Relaxed structures: amorphous As17Ge5Se49Te29

A learned potential made each cell by melting and quenching, and DFT then relaxed it at 0 K.

A cell of the glass, with its volume free (As16Ge5Se47Te28), relaxed in r2SCAN+rVV10:
96
Lattice="14.4988 0 0 0 14.4988 0 0 0 14.4988" pbc="T T T"
Se 13.094 4.351 0.045
Se 6.48 2.797 0.221
Te 3.712 7.019 0.334
As 2.18 12.625 0.452
Te 13.113 12.884 0.468
As 8.82 2.437 0.666
As 7.663 5.938 0.695
Ge 13.109 2.083 0.761
Se 0.358 9.673 0.756
Te 9.471 11.284 1.105
Se 0.877 1.393 1.195
Se 4.943 9.095 1.229
Te 4.062 14.117 1.46
As 1.445 3.733 1.648
Se 9.316 4.58 1.723
Se 8.534 7.887 1.844
Te 6.115 12.351 2.089
As 1.955 10.856 2.184
Se 2.131 6.993 2.39
Te 11.278 12.732 2.569
Se 12.161 2.521 2.95
Te 3.666 3.247 2.979
Te 12.473 6.819 3.036
As 6.454 8.489 3.005
Se 12.198 9.477 3.164
Te 6.999 0.987 3.526
Se 5.999 6.172 3.458
Se 0.389 12.095 3.478
Ge 3.655 5.763 3.718
As 13.716 1.061 4.04
Se 13.94 10.104 4.624
As 10.086 0.7 4.655
Se 14.3 6.57 4.729
Te 5.681 11.939 4.785
Te 3.234 14.176 5.115
Se 0.467 2.835 5.177
Te 7.283 3.16 5.234
Se 9.79 2.876 5.729
Se 8.278 8.164 5.722
Se 12.196 0.284 5.79
As 10.866 8.145 5.829
As 6.884 14.121 5.763
Se 3.069 6.085 6.039
Se 2.787 10.1 5.965
Se 9.16 13.375 5.991
Se 13.507 7.877 6.539
Te 4.385 8.198 6.493
As 1.638 1.28 6.591
As 8.408 5.998 6.73
Se 3.349 2.848 7.29
Se 10.735 6.279 7.305
Se 11.028 10.114 7.376
Te 14.211 12.193 7.395
Se 4.02 13.631 7.483
Te 7.323 10.611 7.8
Ge 1.594 10.475 8.001
Se 12.717 2.753 8.168
As 4.749 1.3 8.467
Se 9.427 9.624 8.965
Se 11.667 13.737 9.029
Se 9.329 2.129 9.088
Se 7.895 6.012 9.102
Se 1.266 8.375 9.115
Te 0.911 13.904 9.19
Se 6.204 4.397 9.25
As 13.573 4.497 9.585
Te 8.066 0.03 9.839
As 11.528 1.485 9.884
Se 6.407 11.64 9.922
Te 2.726 11.721 10.049
Te 4.261 5.646 10.36
Se 3.453 1.39 10.515
Se 3.021 8.976 10.58
Se 11.485 5.016 10.693
Se 11.97 8.9 10.67
Te 6.166 9.06 10.837
Se 0.133 2.939 11.122
Te 10.182 13.1 11.094
Te 14.488 11.636 11.708
Se 4.747 0 11.908
Ge 12.303 6.899 11.883
Se 0.17 6.707 12.209
Se 5.596 6.685 12.229
Te 6.976 1.467 12.365
Te 12.109 10.559 12.701
Te 8.827 6.681 12.816
Se 9.638 2.729 12.94
Ge 0.319 4.443 12.932
Te 7.718 9.542 13.1
As 1.453 9.771 13.098
Se 6.464 12.021 13.364
Se 3.401 11.081 13.541
Te 11.768 0.528 13.65
Se 2.45 4.129 13.946
Se 11.1 7.156 13.93
Te 8.517 13.444 13.873

A cell of the glass, with its volume free (As18Ge5Se51Te30), relaxed in r2SCAN+rVV10:
104
Lattice="14.8775 0 0 0 14.8775 0 0 0 14.8775" pbc="T T T"
Se 13.625 5.509 0.028
Se 0.483 8.691 0.105
Te 6.1 6.738 0.366
As 10.099 2.906 1.012
As 13.598 2.23 1.076
Se 7.818 2.16 1.218
Se 5.375 4.512 1.388
Te 8.256 12.541 1.412
Se 11.534 8.039 1.605
As 2.277 2.811 1.838
Se 10.644 11.825 1.81
Te 12.34 0.053 1.874
As 3.389 8.526 1.979
Se 2.926 10.909 2.177
As 3.19 5.08 2.268
Se 5.787 8.281 2.356
Se 9.66 4.707 2.547
Te 4.729 0.972 2.705
Se 0.143 2.978 2.949
Te 14.552 13.798 2.981
Te 12.116 4.773 3.241
Se 9.794 8.438 3.156
Te 8.83 0.29 3.504
Te 0.242 7.672 3.832
As 10.242 10.712 3.911
Se 6.399 14.437 4.068
Se 2.753 8.112 4.324
Se 12.598 10.337 4.299
Se 3.612 4.654 4.623
Te 3.044 13.746 4.846
Ge 4.085 2.323 4.869
Te 11.67 2.895 5.296
Te 5.203 10.158 5.282
Se 9.586 13.495 5.353
Se 13.82 14.156 5.39
Se 2.196 1.14 5.698
Se 0.813 10.823 5.739
Ge 13.518 11.85 5.912
Te 9.448 4.323 6.026
Te 14.627 6.016 5.982
Se 6.58 6.794 6.006
Te 7.668 9.15 6.055
Se 5.935 2.132 6.398
Se 2.112 12.423 6.877
Se 10.791 14.854 6.944
Te 11.752 7.864 7.41
Se 5.792 12.925 7.375
Se 2.638 4.075 7.501
Se 0.711 7.634 7.789
Te 4.225 9.693 7.812
As 5.109 3.885 7.89
As 14.506 1.77 8.015
Se 12.544 11.719 8.034
Te 8.088 12 7.958
Te 5.083 7.07 8.122
Se 8.988 0.755 8.265
Te 9.938 5.529 8.449
Se 14.048 4.066 8.745
Te 5.245 0.049 8.916
Se 10.375 9.404 8.986
Se 12.683 0.698 9.091
As 13.732 7.188 9.222
As 8.167 8.421 9.186
Ge 14.042 13.193 9.434
Te 0.665 10.501 9.49
Te 8.064 3.601 9.637
Se 1.246 1.067 9.723
Ge 2.378 3.124 9.651
Se 7.396 10.574 10.002
Se 4.713 2.877 10.132
As 12.086 3.476 10.082
Se 9.273 14.53 10.335
Se 13.837 9.082 10.746
Se 3.858 14.007 10.832
Se 4.413 7.655 10.979
Se 1.46 4.755 11.128
Se 2.614 10.931 11.106
Te 6.716 5.557 11.177
Se 11.962 5.612 11.33
Se 12.519 12.609 11.316
Se 8.405 7.398 11.408
As 9.491 1.617 11.771
Te 13.112 2.111 12.107
As 2.663 8.736 12.156
Te 5.655 12.775 12.319
As 3.486 4.867 12.402
Se 7.191 1.903 12.463
Te 10.13 10.363 13.187
Te 14.18 12.664 13.236
Se 3.482 2.541 13.338
Ge 12.336 4.298 13.285
As 0.158 6.825 13.443
Se 9.864 0.039 13.682
Se 9.999 4.183 13.857
Se 4.151 9.543 13.917
Se 2.4 6.122 14.209
Te 10.41 7.821 14.204
Te 7.597 10.697 14.165
As 7.595 0.409 14.324
As 1.43 3.078 14.392
Se 4.689 13.133 14.631
Se 0.353 0.922 14.73
Te 13.522 10.483 14.732
As 2.885 11.43 14.681

A cell of the glass, with its volume free (As16Ge5Se47Te28), relaxed in r2SCAN+rVV10:
96
Lattice="14.4425 0 0 0 14.4425 0 0 0 14.4425" pbc="T T T"
Ge 10.133 0.989 0.002
Se 9.575 13.12 0.022
Te 14.349 10.292 0.212
Se 6.677 5.039 0.701
As 7.618 7.334 0.65
Se 11.665 12.224 0.672
Te 3.907 2.726 0.979
Te 2.437 11.185 1.061
Se 0.325 0.07 1.297
As 3.379 5.293 1.4
Se 14.4 8.043 1.434
Te 5.999 11.707 1.425
As 12.941 2.826 1.703
As 9.935 4.809 1.69
Se 12.281 5.163 1.901
Se 1.081 4.999 2.023
Se 9.621 7.175 1.974
Se 5.512 14.157 1.983
Se 10.865 1.633 2.18
Se 6.225 8.366 2.307
Se 2.889 1.703 3.094
Te 7.635 0.507 3.169
Te 9.564 10.909 3.206
Se 2.174 12.492 3.378
Se 2.694 8.434 3.518
As 0.305 8.949 3.625
Ge 1.314 3.396 3.761
Se 11.46 9.3 3.829
Se 13.574 2.466 4.052
As 6.065 3.471 4.342
Te 4.241 5.408 4.542
Te 7.551 9.442 4.46
Se 4.136 11.892 4.466
Se 13.923 6.995 4.739
Te 13.082 13.043 5.325
As 9.456 3.474 5.489
Se 7.585 4.962 5.523
Te 10.79 0.106 5.577
Se 10.89 5.418 5.622
Te 3.242 9.72 5.633
Te 6.814 0.056 5.766
Te 0.87 0.228 5.824
Te 2.238 4.309 6.031
Se 5.276 2.122 6.148
Te 11.501 9.461 6.406
Se 12.72 4.419 6.705
Te 0.743 7.583 6.966
Te 14.063 10.228 6.975
Te 8.16 11.368 7.016
Te 5.785 8.496 7.243
Se 2.212 13.173 7.402
Se 9.166 2.712 7.758
As 11.114 1.294 7.94
Te 5.64 11.328 8.214
Te 4.923 5.675 8.467
Se 5.418 14.099 8.542
As 12.71 5.764 8.717
Se 7.858 7.835 8.772
As 9.274 9.767 8.874
As 12.039 12.463 9.109
Se 0.35 4.678 9.315
Te 2.508 9.008 9.292
Se 4.067 3.376 9.381
Se 13.619 14.258 9.423
Se 10.21 14.032 9.497
As 1.381 13.393 9.689
Se 7.133 0.711 9.792
Se 1.994 1.284 10.002
Se 11.463 4.42 10.336
As 3.595 6.826 10.398
As 13.112 9.297 10.548
Se 8.524 11.242 10.618
Ge 5.801 2.475 10.731
As 13.484 3.157 10.679
Se 7.269 4.315 11.214
Se 0.986 9.463 11.335
Se 12.196 11.407 11.313
Se 5.505 7.917 11.389
Se 9.937 7.694 11.494
Se 4.221 11.438 12.262
Se 4.865 1.14 12.484
Te 2.419 1.944 12.526
Te 12.224 7.954 12.648
Te 8.423 9.514 12.553
Se 0.408 12.827 12.683
Te 0.711 6.121 12.812
Se 11.988 1.054 12.934
Se 14.069 3.836 13.002
Te 4.094 9.035 13.173
Te 6.524 12.142 13.197
Ge 7.956 3.901 13.436
Se 3.177 5.654 13.382
Se 10.182 4.594 13.714
Se 7.9 1.55 13.852
Ge 13.176 13.79 14.102
As 2.063 13.69 14.259

A cell of the glass, with its volume free (As18Ge5Se51Te30), relaxed in r2SCAN+rVV10:
104
Lattice="14.838 0 0 0 14.838 0 0 0 14.838" pbc="T T T"
Se 0.548 2.791 0.113
Te 8.715 8.025 0.148
Se 7.624 13.95 0.236
As 2.077 7.209 0.414
As 12.345 9.389 0.756
Ge 5.33 13.595 0.802
Se 0.297 13.044 0.979
Se 4.378 0.915 1.097
Se 12.274 3.481 1.069
As 8.93 12.17 1.257
Se 8.643 3.345 1.406
Se 0.081 6.257 1.373
As 10.572 1.853 1.478
Te 5.561 8.064 1.496
Te 3.356 4.284 1.761
Te 5.87 5.235 1.807
Se 10.23 9.115 1.95
Te 2.055 11.348 1.969
As 6.961 10.794 2.135
Te 13.982 8.309 2.58
Te 3.028 8.242 2.673
Te 13.801 14.335 2.724
Se 5.357 12.421 2.896
Se 9.816 13.467 3.101
Te 0.722 1.593 3.217
Te 12.044 4.615 3.385
Se 12.829 11.252 3.407
Te 4.375 0.868 3.697
Te 6.925 0.043 4.312
Se 7.784 10.247 4.308
Se 8.003 2.446 4.365
Te 8.086 6.237 4.522
Te 1.076 11.813 4.619
As 10.877 11.806 4.597
As 6.402 8.277 4.723
Te 12.242 2.299 4.89
Se 1.448 0.57 5.476
As 3.188 4.561 5.459
As 12.457 8.34 5.516
Te 3.599 10.861 5.546
Se 11.684 13.561 6.137
Te 9.787 2.559 6.185
Se 14.817 8.419 6.204
Se 0.919 4.397 6.418
Se 11.804 6.17 6.422
Se 3.547 6.745 6.447
Se 4.546 2.911 6.549
Te 9.485 7.236 6.711
Te 9.387 14.182 7.011
Ge 0.816 2.132 7.097
Se 6.616 8.823 7.086
Se 14.8 12.337 7.103
Se 11.737 9.858 7.292
Se 4.999 13.241 7.297
Ge 14.063 10.166 7.628
Se 8.713 11.722 7.716
Se 2.908 10.07 7.857
Te 5.575 6.635 8.002
Se 13.593 1.703 8.229
Se 7.542 3.888 8.508
Se 2.257 1.346 8.806
Te 5.038 3.458 9.021
Ge 4.139 11.78 8.979
Se 6.236 14.463 8.99
Se 1.551 6.728 9.272
Ge 7.513 12.516 9.554
Se 12.313 12.932 9.74
Se 10.611 4.713 9.752
Te 14.485 5.038 9.81
As 0.209 0.688 9.908
Se 14.634 9.918 9.931
As 14.666 12.348 9.999
Se 5.974 10.765 10.15
Se 9.785 1.332 10.406
Se 8.111 7.322 10.51
Se 11.613 8.028 10.465
As 8.698 3.5 10.581
Se 2.875 12.868 10.702
Se 2.825 6.8 11.218
As 10.19 6.389 11.429
Se 8.815 12.967 11.502
As 9.436 10.613 11.616
Se 0.185 2.29 11.703
Te 6.619 1.368 12.085
As 12.152 13.11 12.144
As 4.804 13.327 12.091
Te 11.562 1.793 12.193
Se 5.467 4.888 12.213
As 13.24 8.114 12.293
Te 2.887 9.092 12.316
Te 14.058 5.607 12.423
Te 6.526 7.265 12.489
Se 14.477 12.531 12.514
Se 4.163 0.776 12.622
Se 11.416 10.899 12.926
Te 7.664 10.194 13.593
Te 0.468 0.51 13.694
As 6.427 3.36 13.858
Te 2.624 3.914 13.902
Se 8.686 4.117 13.984
Se 1.063 9.099 14.102
Se 4.079 12.197 14.133
Se 10.766 0.553 14.298
Se 12.029 7.413 14.262

A cell of the glass, with its volume free (As16Ge5Se47Te28), relaxed in r2SCAN+rVV10:
96
Lattice="14.4073 0 0 0 14.4073 0 0 0 14.4073" pbc="T T T"
Te 2.691 5.643 0.087
Se 12.084 7.935 0.162
Te 2.63 10.973 0.542
Se 8.373 12.385 0.548
Te 5.256 4.838 0.742
Te 7.63 7.34 0.713
Se 0.837 9.327 1.43
Se 12.459 11.907 1.417
Se 3.321 1.789 1.505
Se 8.068 3.562 1.69
Te 9.412 9.173 1.734
As 1.368 0.355 1.798
Te 1.347 3.847 1.761
Te 11.205 2.084 2.016
Te 5.374 14.35 2.091
Te 5.49 10.45 2.373
Se 2.592 12.768 2.459
Se 4.363 8.142 2.737
Te 7.243 1.71 3.194
Se 12.951 1.198 3.631
Te 10.083 4.144 3.568
Te 7.789 10.031 3.831
Te 11.916 9.237 4.05
Se 9.94 13.259 4.148
Se 4.432 3.183 4.199
Te 2.37 4.815 4.34
Te 2.698 9.033 4.482
Se 7.039 6.137 4.657
Se 1.463 1.119 5.197
Se 12.377 4.077 5.221
Ge 11.611 0.126 5.282
Te 0.657 13.1 5.287
Se 10.585 7.634 5.562
Ge 5.468 4.666 5.745
Se 0.088 7.232 5.908
As 8.557 12.792 6.039
Te 13.714 9.681 6.129
Se 4.956 14.269 6.079
Ge 12.364 6.163 6.258
Se 5.62 10.799 6.425
As 8.385 5.462 6.542
Se 4.198 8.887 6.517
Se 10.378 1.649 6.648
Se 9.737 10.784 6.692
As 3.288 1.468 6.799
Se 3.65 5.624 6.847
Se 13.004 13.28 6.807
Se 7.119 3.474 6.983
As 4.055 12.414 7.339
Se 0.872 3.87 7.7
Se 9.627 14.155 7.813
Te 7.176 7.26 8.176
Se 13.458 2.628 8.343
Se 2.19 0.189 8.559
Se 12.231 5.989 8.754
Te 8.591 10.593 9.03
Te 1.12 10.987 9.045
Te 0.323 6.115 9.154
As 9.972 8.376 9.335
Se 5.263 12.59 9.464
Se 5.331 2.182 9.563
Se 12.149 9.387 9.79
Ge 4.115 0.179 9.971
Te 6.059 5.756 10.123
Se 9.596 4.417 10.325
As 11.415 11.602 10.26
Se 3.476 3.411 10.367
Se 11.002 0.987 10.564
Te 13.947 12.61 10.61
As 8.603 1.109 10.805
Te 14.069 2.195 10.81
Se 3.815 8.752 10.895
As 0.78 4.526 11.318
As 1.911 10.159 11.428
Se 8.098 13.225 11.428
Se 7.113 9.519 11.492
As 8.02 5.385 11.848
As 10.859 3.069 12.025
Te 9.03 7.936 11.963
Se 0.5 8.365 12.093
Se 3.628 0.272 12.304
Se 10.767 10.923 12.503
As 11.997 6.484 12.626
As 3.37 2.659 12.681
Se 8.885 2.065 13.033
Se 5.679 3.144 13.215
Se 13.952 5.146 13.245
Se 5.11 11.953 13.188
As 9.795 13.064 13.166
Te 4.113 8.462 13.419
Se 10.47 5.249 13.902
As 6.364 9.955 13.891
Ge 6.585 13.819 13.905
Se 0.785 14.218 13.919
Te 13.574 10.035 14.004
Te 12.687 13.926 14.342

A cell of the glass, with its volume free (As18Ge5Se51Te30), relaxed in r2SCAN+rVV10:
104
Lattice="14.8259 0 0 0 14.8259 0 0 0 14.8259" pbc="T T T"
Se 14.546 14.63 0.101
As 6.797 5.111 0.408
Te 0.449 2.248 0.529
As 6.963 8.598 0.474
Se 2.594 12.424 0.566
Se 8.037 1.277 0.999
Se 5.332 6.895 1.042
As 5.646 1.499 1.126
Se 10.189 4.206 1.214
Se 10.299 10.471 1.352
Se 2.248 5.296 1.602
Se 6.203 10.45 1.825
Se 14.042 11.697 1.845
As 0.859 13.498 1.93
Se 11.95 7.265 1.953
Se 2.425 1.718 2.052
Te 2.653 9.097 2.082
As 1.09 7.051 2.822
Te 10.032 12.549 2.915
Ge 10.415 8.759 2.969
Te 8.722 2.715 3.077
As 11.089 5.332 3.1
Se 8.379 7.505 3.227
Te 6.047 13.935 3.167
Te 13.563 4.446 3.445
As 2.084 3.705 3.484
Te 13.186 1.666 3.719
Ge 6.788 9.236 3.772
Te 12.703 12.676 3.795
Se 1.929 10.69 3.95
Se 4.356 3.144 4.153
Se 3.888 13.712 4.492
Se 4.871 8.087 4.667
As 4.113 11.303 4.858
Se 1.975 6.433 4.961
Te 10.041 0.152 5.06
Te 7.298 0.922 5.068
Se 11.142 9.439 5.128
Se 0.4 1.404 5.254
Se 7.619 10.748 5.365
Se 6.774 5.483 5.873
Te 14.518 6.607 6.196
As 9.041 8.85 6.203
Se 9.139 2.905 6.393
Se 10.336 6.272 6.527
Te 0.103 12.842 6.588
As 6.048 7.62 6.733
Te 4.47 3.233 6.75
Te 10.188 12.804 6.778
As 14.294 2.648 7.086
Se 3.409 11.179 7.164
Te 13.589 10.585 7.289
Se 3.053 1.169 7.411
As 8.499 4.902 7.466
Se 6.34 13.334 7.512
Te 0.604 8.603 7.891
Se 12.823 0.924 7.999
Se 4.047 7.107 8.03
Te 12.079 5.642 8.265
Se 9.334 9.991 8.342
As 5.569 11.129 8.261
Se 2.227 4.528 8.469
As 1.351 2.254 8.726
Te 0.228 13.944 9.133
Se 10.041 13.861 9.101
Se 11.358 9.268 9.288
Ge 7.672 13.634 9.446
Se 6.12 4.025 9.453
Ge 5.33 6.206 9.858
Se 7.075 7.859 9.913
Se 1.855 12 9.922
Te 12.49 2.465 10.111
Se 6.715 0.781 10.318
Te 9.786 3.267 10.253
Te 0.389 5.136 10.267
Te 11.057 7.04 10.497
Se 4.904 11.802 10.497
Se 7.254 11.789 10.93
As 0.106 7.808 11.045
Se 2.372 8.737 11.087
Se 13.807 10.649 11.265
Se 3.312 2.135 11.475
Se 4.11 5.795 11.841
Te 8.56 1.49 11.942
As 5.228 3.616 11.864
Te 12.277 0.168 12.139
As 0.879 11.935 12.103
Ge 7.464 7.928 12.243
As 10.217 11.053 12.161
Se 11.859 4.429 12.505
Te 1.278 3.418 12.625
Se 9.65 8.754 12.876
Se 7.826 5.695 13.032
Se 2.187 10.094 12.995
Se 5.849 9.308 13.26
Te 12.463 10.497 13.436
Se 14.682 7.484 13.511
Se 9.212 12.718 13.691
Te 3.111 14.366 13.729
Te 11.429 2.133 13.975
Te 13.849 5.15 14.069
Se 5.575 14.697 14.151
Te 11.324 13.853 14.627
Se 4.937 3.666 14.721
